Relaxed structures from a DFT study of an adlayer of PF3 on Ir(111)

They can include metastable forms and reference structures, such as a clean host or a free molecule. Learned potentials proposed many of the starting structures, and made any amorphous part.

A slab (F21Ir96P7), relaxed in rev-vdW-DF2 with the first 64 atoms held:
124
Lattice="10.9144 0 0 -5.4572 9.4522 0 0 0 27.5" pbc="T T F"
Ir 1.364 0.788 6
Ir 4.093 0.788 6
Ir 6.822 0.788 6
Ir 9.55 0.788 6
Ir 0 3.151 6
Ir 2.729 3.151 6
Ir 5.457 3.151 6
Ir 8.186 3.151 6
Ir -1.364 5.514 6
Ir 1.364 5.514 6
Ir 4.093 5.514 6
Ir 6.822 5.514 6
Ir -2.729 7.877 6
Ir 0 7.877 6
Ir 2.729 7.877 6
Ir 5.457 7.877 6
Ir 0 0 8.228
Ir 2.729 0 8.228
Ir 5.457 0 8.228
Ir 8.186 0 8.228
Ir -1.364 2.363 8.228
Ir 1.364 2.363 8.228
Ir 4.093 2.363 8.228
Ir 6.822 2.363 8.228
Ir -2.729 4.726 8.228
Ir 0 4.726 8.228
Ir 2.729 4.726 8.228
Ir 5.457 4.726 8.228
Ir -4.093 7.089 8.228
Ir -1.364 7.089 8.228
Ir 1.364 7.089 8.228
Ir 4.093 7.089 8.228
Ir 0 1.575 10.456
Ir 2.729 1.575 10.456
Ir 5.457 1.575 10.456
Ir 8.186 1.575 10.456
Ir -1.364 3.938 10.456
Ir 1.364 3.938 10.456
Ir 4.093 3.938 10.456
Ir 6.822 3.938 10.456
Ir -2.729 6.301 10.456
Ir 0 6.301 10.456
Ir 2.729 6.301 10.456
Ir 5.457 6.301 10.456
Ir -4.093 8.665 10.456
Ir -1.364 8.665 10.456
Ir 1.364 8.665 10.456
Ir 4.093 8.665 10.456
Ir 1.364 0.788 12.684
Ir 4.093 0.788 12.684
Ir 6.822 0.788 12.684
Ir 9.55 0.788 12.684
Ir 0 3.151 12.684
Ir 2.729 3.151 12.684
Ir 5.457 3.151 12.684
Ir 8.186 3.151 12.684
Ir -1.364 5.514 12.684
Ir 1.364 5.514 12.684
Ir 4.093 5.514 12.684
Ir 6.822 5.514 12.684
Ir -2.729 7.877 12.684
Ir 0 7.877 12.684
Ir 2.729 7.877 12.684
Ir 5.457 7.877 12.684
Ir 0.014 0.024 14.938
Ir 5.467 0.011 14.893
Ir 8.189 0.002 14.892
Ir 9.538 2.348 14.924
Ir 1.358 2.362 14.887
Ir 4.106 2.365 14.884
Ir -0.001 4.733 14.895
Ir 2.733 4.738 14.889
Ir 5.473 4.714 14.884
Ir 8.184 4.704 14.891
Ir -4.09 7.103 14.886
Ir -1.35 7.085 14.889
Ir 1.365 7.073 14.93
Ir 4.087 7.091 14.889
Ir -2.735 9.446 14.884
Ir 6.827 2.361 14.994
Ir 2.738 1.577 17.017
Ir 1.387 3.945 17.032
Ir 4.088 3.939 17.038
Ir -1.368 3.953 17.04
Ir -2.715 6.295 17.014
Ir 5.471 6.307 17.012
Ir 1.349 8.64 17.042
Ir 4.116 8.627 17.031
Ir -1.353 8.652 17.037
Ir 8.193 1.522 17.322
Ir 0.047 1.605 17.315
Ir 5.418 1.576 17.289
Ir 6.833 3.973 17.343
Ir 2.754 6.286 17.315
Ir -4.064 8.639 17.321
Ir -0.022 6.297 17.357
P 8.248 0.694 19.332
P 4.941 1.538 19.4
P 0.172 2.29 19.372
P 6.781 4.465 19.448
P 3.189 6.189 19.432
P -0.231 6.216 19.505
P -3.73 8.677 19.455
F 3.906 9.074 19.677
F -0.889 3.365 19.801
F 1.588 9.24 19.796
F 3.797 2.438 19.95
F 1.446 3.015 19.892
F 6.985 5.949 19.892
F 4.63 6.599 19.869
F 4.543 0.209 20.096
F 2.148 0.61 20.065
F -2.552 7.885 20.096
F 3.108 4.838 20.198
F -1.549 5.7 20.153
F 5.461 4.274 20.266
F 0.701 5.282 20.352
F -0.05 7.472 20.403
F 5.994 1.935 20.503
F 7.73 3.833 20.508
F 2.47 7.059 20.521
F -4.783 8.334 20.554
F -0.041 1.407 20.658
F 8.395 1.466 20.684

A slab (F21Ir96P7), relaxed in rev-vdW-DF2 with the first 64 atoms held:
124
Lattice="10.9144 0 0 -5.4572 9.4522 0 0 0 27.5" pbc="T T F"
Ir 1.364 0.788 6
Ir 4.093 0.788 6
Ir 6.822 0.788 6
Ir 9.55 0.788 6
Ir 0 3.151 6
Ir 2.729 3.151 6
Ir 5.457 3.151 6
Ir 8.186 3.151 6
Ir -1.364 5.514 6
Ir 1.364 5.514 6
Ir 4.093 5.514 6
Ir 6.822 5.514 6
Ir -2.729 7.877 6
Ir 0 7.877 6
Ir 2.729 7.877 6
Ir 5.457 7.877 6
Ir 0 0 8.228
Ir 2.729 0 8.228
Ir 5.457 0 8.228
Ir 8.186 0 8.228
Ir -1.364 2.363 8.228
Ir 1.364 2.363 8.228
Ir 4.093 2.363 8.228
Ir 6.822 2.363 8.228
Ir -2.729 4.726 8.228
Ir 0 4.726 8.228
Ir 2.729 4.726 8.228
Ir 5.457 4.726 8.228
Ir -4.093 7.089 8.228
Ir -1.364 7.089 8.228
Ir 1.364 7.089 8.228
Ir 4.093 7.089 8.228
Ir 0 1.575 10.456
Ir 2.729 1.575 10.456
Ir 5.457 1.575 10.456
Ir 8.186 1.575 10.456
Ir -1.364 3.938 10.456
Ir 1.364 3.938 10.456
Ir 4.093 3.938 10.456
Ir 6.822 3.938 10.456
Ir -2.729 6.301 10.456
Ir 0 6.301 10.456
Ir 2.729 6.301 10.456
Ir 5.457 6.301 10.456
Ir -4.093 8.665 10.456
Ir -1.364 8.665 10.456
Ir 1.364 8.665 10.456
Ir 4.093 8.665 10.456
Ir 1.364 0.788 12.684
Ir 4.093 0.788 12.684
Ir 6.822 0.788 12.684
Ir 9.55 0.788 12.684
Ir 0 3.151 12.684
Ir 2.729 3.151 12.684
Ir 5.457 3.151 12.684
Ir 8.186 3.151 12.684
Ir -1.364 5.514 12.684
Ir 1.364 5.514 12.684
Ir 4.093 5.514 12.684
Ir 6.822 5.514 12.684
Ir -2.729 7.877 12.684
Ir 0 7.877 12.684
Ir 2.729 7.877 12.684
Ir 5.457 7.877 12.684
Ir 2.744 0.012 14.896
Ir 5.456 -0.001 14.887
Ir -1.365 2.377 14.888
Ir 1.373 2.368 14.883
Ir 6.809 2.36 14.895
Ir -2.711 4.746 14.932
Ir -0.018 4.723 14.936
Ir 2.736 4.707 14.893
Ir 5.464 4.716 14.887
Ir -4.072 7.084 14.887
Ir -1.349 7.064 14.935
Ir 1.359 7.074 14.888
Ir 4.098 7.099 14.887
Ir 2.74 9.445 14.889
Ir 5.452 9.443 14.889
Ir 4.097 2.36 14.984
Ir 8.201 1.548 17.012
Ir -0.015 1.566 17.024
Ir 1.367 3.929 17.045
Ir 6.838 3.939 17.037
Ir 2.761 6.311 17.008
Ir 5.484 6.318 17.027
Ir 1.388 8.632 17.029
Ir -4.101 8.666 17.012
Ir -1.347 8.65 17.038
Ir 5.49 1.528 17.305
Ir 2.698 1.574 17.3
Ir 4.129 3.965 17.297
Ir -1.389 3.892 17.361
Ir -2.737 6.35 17.379
Ir 0.071 6.282 17.363
Ir 4.106 8.658 17.372
P 5.641 0.894 19.372
P 2.078 1.761 19.368
P -1.803 3.442 19.442
P 4.611 4.411 19.362
P 0.669 6.145 19.442
P -2.911 6.932 19.458
P 4.108 8.657 19.54
F 7.96 2.408 19.726
F 2.139 5.663 19.727
F -3.225 8.448 19.742
F 1.634 3.189 19.843
F 6.072 4.083 19.832
F -0.831 9.246 19.843
F 6.928 0.177 19.89
F 0.815 1.004 19.888
F 4.589 5.884 19.883
F 9.349 0.519 20.348
F 3.08 7.809 20.347
F 5.358 8.188 20.343
F -0.767 2.822 20.425
F 6.953 6.346 20.448
F 0.687 7.349 20.428
F -2.368 4.493 20.46
F 0.038 5.128 20.455
F -1.713 6.894 20.47
F 2.954 1.431 20.626
F 5.492 1.816 20.631
F 3.891 3.82 20.622

A slab (F21Ir96P7), relaxed in rev-vdW-DF2 with the first 64 atoms held:
124
Lattice="10.9144 0 0 -5.4572 9.4522 0 0 0 27.5" pbc="T T F"
Ir 1.364 0.788 6
Ir 4.093 0.788 6
Ir 6.822 0.788 6
Ir 9.55 0.788 6
Ir 0 3.151 6
Ir 2.729 3.151 6
Ir 5.457 3.151 6
Ir 8.186 3.151 6
Ir -1.364 5.514 6
Ir 1.364 5.514 6
Ir 4.093 5.514 6
Ir 6.822 5.514 6
Ir -2.729 7.877 6
Ir 0 7.877 6
Ir 2.729 7.877 6
Ir 5.457 7.877 6
Ir 0 0 8.228
Ir 2.729 0 8.228
Ir 5.457 0 8.228
Ir 8.186 0 8.228
Ir -1.364 2.363 8.228
Ir 1.364 2.363 8.228
Ir 4.093 2.363 8.228
Ir 6.822 2.363 8.228
Ir -2.729 4.726 8.228
Ir 0 4.726 8.228
Ir 2.729 4.726 8.228
Ir 5.457 4.726 8.228
Ir -4.093 7.089 8.228
Ir -1.364 7.089 8.228
Ir 1.364 7.089 8.228
Ir 4.093 7.089 8.228
Ir 0 1.575 10.456
Ir 2.729 1.575 10.456
Ir 5.457 1.575 10.456
Ir 8.186 1.575 10.456
Ir -1.364 3.938 10.456
Ir 1.364 3.938 10.456
Ir 4.093 3.938 10.456
Ir 6.822 3.938 10.456
Ir -2.729 6.301 10.456
Ir 0 6.301 10.456
Ir 2.729 6.301 10.456
Ir 5.457 6.301 10.456
Ir -4.093 8.665 10.456
Ir -1.364 8.665 10.456
Ir 1.364 8.665 10.456
Ir 4.093 8.665 10.456
Ir 1.364 0.788 12.684
Ir 4.093 0.788 12.684
Ir 6.822 0.788 12.684
Ir 9.55 0.788 12.684
Ir 0 3.151 12.684
Ir 2.729 3.151 12.684
Ir 5.457 3.151 12.684
Ir 8.186 3.151 12.684
Ir -1.364 5.514 12.684
Ir 1.364 5.514 12.684
Ir 4.093 5.514 12.684
Ir 6.822 5.514 12.684
Ir -2.729 7.877 12.684
Ir 0 7.877 12.684
Ir 2.729 7.877 12.684
Ir 5.457 7.877 12.684
Ir 0.015 0.005 14.9
Ir 2.711 0.006 14.93
Ir 8.194 0.006 14.903
Ir 1.37 2.351 14.905
Ir 4.091 2.36 14.893
Ir 6.843 2.37 14.921
Ir 9.539 2.35 14.931
Ir 0 4.73 14.908
Ir 2.722 4.741 14.892
Ir 5.472 4.721 14.886
Ir 8.184 4.702 14.899
Ir -4.082 7.098 14.894
Ir -1.363 7.086 14.886
Ir 1.361 7.07 14.931
Ir 4.088 7.093 14.897
Ir 0.003 9.451 14.87
Ir 5.465 1.556 17.03
Ir 4.104 3.944 17.029
Ir 1.435 3.966 17.023
Ir -2.721 6.285 17.022
Ir 5.465 6.308 17.017
Ir 1.353 8.669 17.04
Ir 4.112 8.665 17.04
Ir 0.014 1.582 17.128
Ir -1.337 3.939 17.12
Ir -1.339 8.665 17.05
Ir 2.773 1.572 17.302
Ir 6.815 3.965 17.316
Ir -0.013 6.321 17.34
Ir 2.772 6.309 17.347
Ir -4.093 8.638 17.35
Ir 8.158 1.525 17.423
P -0.465 2.875 19.016
P 3.067 1.691 19.445
P 6.355 3.987 19.431
P -0.561 6.489 19.438
P 7.921 0.907 19.493
F 0.902 3.555 19.535
P 2.857 6.419 19.507
P -4.16 8.22 19.475
F -2.042 6.127 19.79
F 6.577 0.244 19.914
F 5.108 4.789 19.918
F 6.514 6.737 19.899
F -1.376 3.707 20.036
F 3.429 9.238 19.974
F 4.189 0.827 20.088
F -0.424 1.692 20.086
F 5.896 2.626 20.063
F 3.45 3.051 20.083
F -0.534 7.891 20.11
F 1.857 7.381 20.235
F 4.119 6.936 20.256
F 2.583 5.196 20.426
F -2.894 8.422 20.372
F 1.95 1.363 20.489
F 5.75 8.854 20.472
F 7.287 4.408 20.604
F 0.074 5.697 20.628
F 8.072 1.799 20.774

A slab (F21Ir96P7), relaxed in rev-vdW-DF2 with the first 64 atoms held:
124
Lattice="10.9144 0 0 -5.4572 9.4522 0 0 0 27.5" pbc="T T F"
Ir 1.364 0.788 6
Ir 4.093 0.788 6
Ir 6.822 0.788 6
Ir 9.55 0.788 6
Ir 0 3.151 6
Ir 2.729 3.151 6
Ir 5.457 3.151 6
Ir 8.186 3.151 6
Ir -1.364 5.514 6
Ir 1.364 5.514 6
Ir 4.093 5.514 6
Ir 6.822 5.514 6
Ir -2.729 7.877 6
Ir 0 7.877 6
Ir 2.729 7.877 6
Ir 5.457 7.877 6
Ir 0 0 8.228
Ir 2.729 0 8.228
Ir 5.457 0 8.228
Ir 8.186 0 8.228
Ir -1.364 2.363 8.228
Ir 1.364 2.363 8.228
Ir 4.093 2.363 8.228
Ir 6.822 2.363 8.228
Ir -2.729 4.726 8.228
Ir 0 4.726 8.228
Ir 2.729 4.726 8.228
Ir 5.457 4.726 8.228
Ir -4.093 7.089 8.228
Ir -1.364 7.089 8.228
Ir 1.364 7.089 8.228
Ir 4.093 7.089 8.228
Ir 0 1.575 10.456
Ir 2.729 1.575 10.456
Ir 5.457 1.575 10.456
Ir 8.186 1.575 10.456
Ir -1.364 3.938 10.456
Ir 1.364 3.938 10.456
Ir 4.093 3.938 10.456
Ir 6.822 3.938 10.456
Ir -2.729 6.301 10.456
Ir 0 6.301 10.456
Ir 2.729 6.301 10.456
Ir 5.457 6.301 10.456
Ir -4.093 8.665 10.456
Ir -1.364 8.665 10.456
Ir 1.364 8.665 10.456
Ir 4.093 8.665 10.456
Ir 1.364 0.788 12.684
Ir 4.093 0.788 12.684
Ir 6.822 0.788 12.684
Ir 9.55 0.788 12.684
Ir 0 3.151 12.684
Ir 2.729 3.151 12.684
Ir 5.457 3.151 12.684
Ir 8.186 3.151 12.684
Ir -1.364 5.514 12.684
Ir 1.364 5.514 12.684
Ir 4.093 5.514 12.684
Ir 6.822 5.514 12.684
Ir -2.729 7.877 12.684
Ir 0 7.877 12.684
Ir 2.729 7.877 12.684
Ir 5.457 7.877 12.684
Ir -1.343 2.356 14.899
Ir 1.361 2.357 14.887
Ir 4.103 2.38 14.882
Ir 6.839 2.365 14.886
Ir -2.72 4.74 14.916
Ir -0.007 4.734 14.892
Ir 2.744 4.72 14.895
Ir 5.467 4.711 14.909
Ir -4.089 7.087 14.888
Ir 1.35 7.082 14.894
Ir 4.098 7.096 14.899
Ir -2.725 9.436 14.892
Ir -0.001 9.442 14.887
Ir 5.441 9.45 14.936
Ir 2.742 9.451 14.894
Ir -1.368 7.093 14.999
Ir 2.757 1.592 17.009
Ir 5.459 1.582 17.017
Ir 1.384 3.917 17.037
Ir 2.74 6.283 17.022
Ir 5.444 6.292 17.037
Ir -4.092 8.664 17.042
Ir 1.375 8.664 17.027
Ir 8.198 1.571 17.106
Ir -1.33 3.926 17.051
Ir 6.847 3.898 17.155
Ir 0.059 1.559 17.313
Ir -2.771 6.321 17.321
Ir 0.028 6.272 17.304
Ir -1.33 8.709 17.346
Ir 4.105 3.941 17.381
Ir 4.056 8.631 17.362
P 7.786 2.792 19.057
P 0.554 1.548 19.433
P 0.114 5.766 19.41
P -3.46 6.613 19.372
P -0.93 9.273 19.408
P 3.552 8.352 19.464
P 4.041 4.041 19.552
F -3.915 8.087 19.722
F 2.018 1.083 19.76
F 2.383 7.346 19.767
F 4.429 1.315 19.855
F 6.797 1.889 19.878
F 9.086 2.372 19.906
F -0.92 4.727 19.935
F 6.14 5.947 19.884
F 0.516 9.026 19.94
F 1.387 5.09 19.994
F 7.634 4.04 20.057
F 3.792 5.425 20.218
F 0.554 2.807 20.341
F 8.432 0.033 20.361
F 2.964 3.256 20.357
F -0.097 0.601 20.494
F 5.233 3.639 20.467
F 4.552 7.766 20.509
F -0.067 6.774 20.594
F -2.635 6.394 20.681
F -1.692 8.725 20.662

A slab (F24Ir96P8), relaxed in rev-vdW-DF2 with the first 64 atoms held:
128
Lattice="10.9144 0 0 -5.4572 9.4522 0 0 0 27.5" pbc="T T F"
Ir 1.364 0.788 6
Ir 4.093 0.788 6
Ir 6.822 0.788 6
Ir 9.55 0.788 6
Ir 0 3.151 6
Ir 2.729 3.151 6
Ir 5.457 3.151 6
Ir 8.186 3.151 6
Ir -1.364 5.514 6
Ir 1.364 5.514 6
Ir 4.093 5.514 6
Ir 6.822 5.514 6
Ir -2.729 7.877 6
Ir 0 7.877 6
Ir 2.729 7.877 6
Ir 5.457 7.877 6
Ir 0 0 8.228
Ir 2.729 0 8.228
Ir 5.457 0 8.228
Ir 8.186 0 8.228
Ir -1.364 2.363 8.228
Ir 1.364 2.363 8.228
Ir 4.093 2.363 8.228
Ir 6.822 2.363 8.228
Ir -2.729 4.726 8.228
Ir 0 4.726 8.228
Ir 2.729 4.726 8.228
Ir 5.457 4.726 8.228
Ir -4.093 7.089 8.228
Ir -1.364 7.089 8.228
Ir 1.364 7.089 8.228
Ir 4.093 7.089 8.228
Ir 0 1.575 10.456
Ir 2.729 1.575 10.456
Ir 5.457 1.575 10.456
Ir 8.186 1.575 10.456
Ir -1.364 3.938 10.456
Ir 1.364 3.938 10.456
Ir 4.093 3.938 10.456
Ir 6.822 3.938 10.456
Ir -2.729 6.301 10.456
Ir 0 6.301 10.456
Ir 2.729 6.301 10.456
Ir 5.457 6.301 10.456
Ir -4.093 8.665 10.456
Ir -1.364 8.665 10.456
Ir 1.364 8.665 10.456
Ir 4.093 8.665 10.456
Ir 1.364 0.788 12.684
Ir 4.093 0.788 12.684
Ir 6.822 0.788 12.684
Ir 9.55 0.788 12.684
Ir 0 3.151 12.684
Ir 2.729 3.151 12.684
Ir 5.457 3.151 12.684
Ir 8.186 3.151 12.684
Ir -1.364 5.514 12.684
Ir 1.364 5.514 12.684
Ir 4.093 5.514 12.684
Ir 6.822 5.514 12.684
Ir -2.729 7.877 12.684
Ir 0 7.877 12.684
Ir 2.729 7.877 12.684
Ir 5.457 7.877 12.684
Ir 2.757 -0.001 14.927
Ir -1.356 2.367 14.882
Ir 1.383 2.357 14.881
Ir 4.082 2.357 14.938
Ir 6.802 2.368 14.873
Ir -2.723 4.724 14.884
Ir -0.005 4.708 14.909
Ir 2.765 4.714 14.933
Ir 5.452 4.754 14.938
Ir -1.357 7.101 14.894
Ir 1.378 7.076 14.889
Ir 4.065 7.054 14.941
Ir 6.819 7.088 14.896
Ir 2.728 9.438 14.884
Ir 5.459 9.447 14.878
Ir -0.008 9.451 14.904
Ir 0.028 1.576 17.02
Ir 5.473 1.557 17.04
Ir 1.353 3.899 17.027
Ir 6.868 3.929 17.039
Ir -2.71 6.309 17.039
Ir -0.026 6.291 17.01
Ir -4.07 8.674 17.032
Ir 8.182 1.581 17.064
Ir 1.389 8.657 17.09
Ir 4.09 8.693 17.077
Ir -1.375 3.91 17.337
Ir 4.176 3.92 17.314
Ir 5.478 6.383 17.303
Ir 2.723 1.554 17.356
Ir 2.662 6.239 17.394
Ir -1.289 8.623 17.443
P 8.327 0.222 18.962
P 4.906 3.784 19.372
P 1.879 5.686 19.361
P 5.682 7.083 19.371
P 2.2 1.366 19.454
P -1.69 3.913 19.498
F 0.314 5.827 19.626
P -0.823 8.491 19.576
F 5.492 8.587 19.742
F 7.125 0.79 19.842
F 9.428 1.008 19.822
F 0.748 1.745 19.85
F 1.858 4.156 19.754
F 6.219 4.547 19.814
F 5.374 2.399 19.89
F 3.009 8.383 19.904
F 0.613 8.081 20.035
F 8.102 3.047 20.141
F -2.137 5.264 20.118
F -3.881 6.898 20.115
F -3.249 9.407 20.137
F 4.595 0.293 20.506
F -0.581 3.587 20.544
F 4.761 6.554 20.52
F -1.575 7.534 20.543
F 2.894 2.101 20.646
F 4.114 4.208 20.655
F 2.305 6.196 20.773
F 0.074 0.214 22.527
F 9.303 1.882 22.881
P 9.457 0.299 22.971
F 9.697 0.204 24.543

A slab (F24Ir96P8), relaxed in rev-vdW-DF2 with the first 64 atoms held:
128
Lattice="10.9144 0 0 -5.4572 9.4522 0 0 0 27.5" pbc="T T F"
Ir 1.364 0.788 6
Ir 4.093 0.788 6
Ir 6.822 0.788 6
Ir 9.55 0.788 6
Ir 0 3.151 6
Ir 2.729 3.151 6
Ir 5.457 3.151 6
Ir 8.186 3.151 6
Ir -1.364 5.514 6
Ir 1.364 5.514 6
Ir 4.093 5.514 6
Ir 6.822 5.514 6
Ir -2.729 7.877 6
Ir 0 7.877 6
Ir 2.729 7.877 6
Ir 5.457 7.877 6
Ir 0 0 8.228
Ir 2.729 0 8.228
Ir 5.457 0 8.228
Ir 8.186 0 8.228
Ir -1.364 2.363 8.228
Ir 1.364 2.363 8.228
Ir 4.093 2.363 8.228
Ir 6.822 2.363 8.228
Ir -2.729 4.726 8.228
Ir 0 4.726 8.228
Ir 2.729 4.726 8.228
Ir 5.457 4.726 8.228
Ir -4.093 7.089 8.228
Ir -1.364 7.089 8.228
Ir 1.364 7.089 8.228
Ir 4.093 7.089 8.228
Ir 0 1.575 10.456
Ir 2.729 1.575 10.456
Ir 5.457 1.575 10.456
Ir 8.186 1.575 10.456
Ir -1.364 3.938 10.456
Ir 1.364 3.938 10.456
Ir 4.093 3.938 10.456
Ir 6.822 3.938 10.456
Ir -2.729 6.301 10.456
Ir 0 6.301 10.456
Ir 2.729 6.301 10.456
Ir 5.457 6.301 10.456
Ir -4.093 8.665 10.456
Ir -1.364 8.665 10.456
Ir 1.364 8.665 10.456
Ir 4.093 8.665 10.456
Ir 1.364 0.788 12.684
Ir 4.093 0.788 12.684
Ir 6.822 0.788 12.684
Ir 9.55 0.788 12.684
Ir 0 3.151 12.684
Ir 2.729 3.151 12.684
Ir 5.457 3.151 12.684
Ir 8.186 3.151 12.684
Ir -1.364 5.514 12.684
Ir 1.364 5.514 12.684
Ir 4.093 5.514 12.684
Ir 6.822 5.514 12.684
Ir -2.729 7.877 12.684
Ir 0 7.877 12.684
Ir 2.729 7.877 12.684
Ir 5.457 7.877 12.684
Ir 2.733 0.007 14.892
Ir -1.358 2.379 14.892
Ir 1.382 2.373 14.889
Ir 4.075 2.358 14.926
Ir 6.811 2.37 14.87
Ir 0.012 4.721 14.911
Ir 2.759 4.717 14.942
Ir 5.446 4.742 14.935
Ir 8.189 4.717 14.891
Ir -1.351 7.088 14.879
Ir 1.38 7.101 14.935
Ir 6.812 7.075 14.889
Ir 2.731 9.434 14.892
Ir 5.45 9.438 14.876
Ir 0.009 9.45 14.883
Ir 4.081 7.051 14.953
Ir -0.017 1.563 17.03
Ir 5.477 1.555 17.025
Ir 8.218 1.586 17.028
Ir 6.87 3.923 17.036
Ir -2.686 6.302 17.034
Ir -1.352 8.643 17.047
Ir -4.091 8.652 17.021
Ir 1.36 3.908 17.054
Ir -0.029 6.315 17.057
Ir 4.117 8.675 17.056
Ir 2.676 1.521 17.323
Ir 4.133 3.883 17.309
Ir 2.715 6.288 17.294
Ir 1.377 8.724 17.327
Ir -1.358 3.932 17.353
Ir 5.52 6.325 17.383
P 4.748 3.397 19.339
P 2.212 1.127 19.413
P 2.209 6 19.379
P 1.521 9.314 19.413
P -1.307 3.967 19.512
P 5.974 6.798 19.457
F 6.244 3.702 19.699
F 0.741 0.73 19.797
F 7.3 1.354 19.795
F -3.45 7.159 19.828
F 4.774 1.911 19.88
F 1.786 4.571 19.871
F 0.981 6.731 20.042
F 5.228 8.021 20.091
F -1.111 5.363 20.203
F -2.474 9.442 20.161
F -0.199 3.145 20.255
F 2.676 8.735 20.312
F 8.446 3.489 20.434
F 0.325 9.107 20.402
F 2.33 2.211 20.542
F 3.226 6.307 20.527
F 4.129 3.986 20.649
F 5.784 5.862 20.7
F -2.75 6.105 22.739
F -4.397 9.13 22.678
P -1.614 7.216 22.878
P 10.454 0.097 22.955
F -0.377 6.222 23.055
F 4.396 8.079 23.059
F -1.836 7.549 24.418
F 10.602 0.379 24.512

A slab (F24Ir96P8), relaxed in rev-vdW-DF2 with the first 64 atoms held:
128
Lattice="10.9144 0 0 -5.4572 9.4522 0 0 0 27.5" pbc="T T F"
Ir 1.364 0.788 6
Ir 4.093 0.788 6
Ir 6.822 0.788 6
Ir 9.55 0.788 6
Ir 0 3.151 6
Ir 2.729 3.151 6
Ir 5.457 3.151 6
Ir 8.186 3.151 6
Ir -1.364 5.514 6
Ir 1.364 5.514 6
Ir 4.093 5.514 6
Ir 6.822 5.514 6
Ir -2.729 7.877 6
Ir 0 7.877 6
Ir 2.729 7.877 6
Ir 5.457 7.877 6
Ir 0 0 8.228
Ir 2.729 0 8.228
Ir 5.457 0 8.228
Ir 8.186 0 8.228
Ir -1.364 2.363 8.228
Ir 1.364 2.363 8.228
Ir 4.093 2.363 8.228
Ir 6.822 2.363 8.228
Ir -2.729 4.726 8.228
Ir 0 4.726 8.228
Ir 2.729 4.726 8.228
Ir 5.457 4.726 8.228
Ir -4.093 7.089 8.228
Ir -1.364 7.089 8.228
Ir 1.364 7.089 8.228
Ir 4.093 7.089 8.228
Ir 0 1.575 10.456
Ir 2.729 1.575 10.456
Ir 5.457 1.575 10.456
Ir 8.186 1.575 10.456
Ir -1.364 3.938 10.456
Ir 1.364 3.938 10.456
Ir 4.093 3.938 10.456
Ir 6.822 3.938 10.456
Ir -2.729 6.301 10.456
Ir 0 6.301 10.456
Ir 2.729 6.301 10.456
Ir 5.457 6.301 10.456
Ir -4.093 8.665 10.456
Ir -1.364 8.665 10.456
Ir 1.364 8.665 10.456
Ir 4.093 8.665 10.456
Ir 1.364 0.788 12.684
Ir 4.093 0.788 12.684
Ir 6.822 0.788 12.684
Ir 9.55 0.788 12.684
Ir 0 3.151 12.684
Ir 2.729 3.151 12.684
Ir 5.457 3.151 12.684
Ir 8.186 3.151 12.684
Ir -1.364 5.514 12.684
Ir 1.364 5.514 12.684
Ir 4.093 5.514 12.684
Ir 6.822 5.514 12.684
Ir -2.729 7.877 12.684
Ir 0 7.877 12.684
Ir 2.729 7.877 12.684
Ir 5.457 7.877 12.684
Ir 0.015 0.009 14.945
Ir -1.349 2.356 14.895
Ir 1.355 2.353 14.908
Ir 4.096 2.371 14.892
Ir 6.815 2.383 14.877
Ir 0.014 4.732 14.909
Ir 2.737 4.74 14.94
Ir 5.439 4.708 14.941
Ir 8.173 4.711 14.9
Ir -1.353 7.076 14.881
Ir 1.379 7.071 14.944
Ir 4.092 7.081 14.907
Ir 6.816 7.088 14.9
Ir -2.742 9.438 14.882
Ir 0.003 9.45 14.871
Ir 2.736 9.447 14.877
Ir 2.711 1.532 17.014
Ir 5.441 1.558 17.026
Ir 8.185 1.601 17.045
Ir -1.359 3.926 17.038
Ir 1.328 3.927 17.047
Ir -2.719 6.29 17.022
Ir -1.349 8.663 17.033
Ir 4.126 8.657 17.042
Ir 5.463 6.306 17.051
Ir 1.343 8.691 17.1
Ir 4.079 3.88 17.339
Ir 6.844 3.971 17.344
Ir -0.011 6.304 17.298
Ir -4.067 8.642 17.332
Ir 2.763 6.332 17.395
Ir -0.027 1.59 17.526
P 7.452 0.597 18.939
P 3.443 3.209 19.36
P -0.33 6.27 19.435
P -3.766 8.316 19.448
F 3.394 1.63 19.482
F 1.931 3.661 19.534
P 6.597 3.985 19.503
P 3.074 6.621 19.537
F 3.215 9.184 19.498
P -0.117 1.869 19.717
F 7.927 1.811 19.915
F -1.649 5.638 19.95
F 6.298 0.244 19.969
F -3.683 6.854 19.986
F 4.438 7.245 19.978
F 5.838 2.742 20.114
F -0.591 3.3 20.142
F 5.633 5.059 20.118
F -2.476 8.854 20.148
F -0.413 7.595 20.245
F 0.6 5.491 20.423
F 2.089 7.451 20.435
F -4.765 8.8 20.546
F 1.198 1.756 20.576
F 7.674 4.105 20.619
F 3.147 5.479 20.601
F 9.979 1.116 20.814
F 3.746 3.322 20.906
F 2.86 0.841 22.917
P 4.411 0.475 22.965
F -1.212 8.344 23.076
F 4.648 0.769 24.511
